Trigonal Cr5Al2CN2 from first principles

This crystal was derived from Ti5Al2CN2 (R-3m; itself a constructed crystal) by replacing Ti by Cr.

Structure relaxed by r2SCAN in our DFT code. Also run on that structure: the hybrid HSE06 (our DFT code). Relaxed separately: PBEsol (our DFT code).

Computing times, on virtual CPUs of a shared AMD EPYC server
Method | k-points | One run
r2SCAN (our DFT code) | 12×12×12 | 2.4 min on 2 CPUs
r2SCAN (VASP) | 12×12×12 | not given
PBEsol (our DFT code) | 12×12×12 | 77 s on 2 CPUs
HSE06 (our DFT code) | 11×11×11 | 83 s on 16 CPUs
PBEsol+DMFT (w2dynamics) | 14×14×14 | not given
One run is the wall time to compute the 10-atom cell from scratch, at fixed geometry with those k-points, plus any analysis of its bands, orbitals and charges, which differs between methods. DMFT's k-points and times are for primitive cells, which can have fewer atoms, and one run covers its bands and all the iterations of its loop.

r2SCAN tends to overstate a metal's moments. The formation energy's elemental references include diamond-cubic C. HSE06 tends to make a metal's bands too wide and its moments too large, so a GGA is often nearer to measurement. The density of states is a broadened average over interpolated bands, and can be 20% or more from the value at the Fermi level itself. Bulk Cr5Al2CN2 was computed with parallel spins. At its relaxed geometry under PBEsol, the lower of two antiparallel starts ends about 15 meV per magnetic atom lower, so the moment, gap and stability given are not the ground state's. That test may not hold for r2SCAN, which finds much larger moments.

Trigonal, R-3m (No. 166, hexagonal axes), with a = 2.877 Å, c = 45.756 Å
C 3b (0, 0, 1/2)
N 6c (0, 0, 0.3607)
Al 6c (0, 0, 0.0984)
Cr 3a (0, 0, 0), 6c (0, 0, 0.1896), 6c (0, 0, 0.2819)

Property | Method and value
Formation energy (eV/atom) | r2SCAN gives −0.355, PBEsol gives −0.354
Spin moment per atom (μB) | r2SCAN gives 0.89, HSE06 gives 0.93, PBEsol gives 0.53
Volume per atom (Å³) | r2SCAN gives 10.94, PBEsol gives 10.30
Density of states at E_F (states/eV per atom) | r2SCAN gives 0.37, HSE06 gives 0.23, PBEsol gives 0.79

It has no band gap in r2SCAN, and the states at the Fermi level are mainly Cr d. It has none in HSE06 either. Dynamical mean-field theory (PBEsol+DMFT in w2dynamics; U = 5.7 eV and J = 0.7 eV on Cr d; a static U of 6 eV on N p) describes the paramagnet at 600 K. Such results depend on U and J, and some true Mott insulators stay metals. The paramagnet is a bad metal, in which d electrons of Cr scatter too strongly to form quasiparticles, so it has no mass enhancement. It has unscreened d moments of up to 2.6 μB.

At 0 K, the machine-learned potential MACE-MPA-0 finds no imaginary vibration in a supercell of 40 atoms.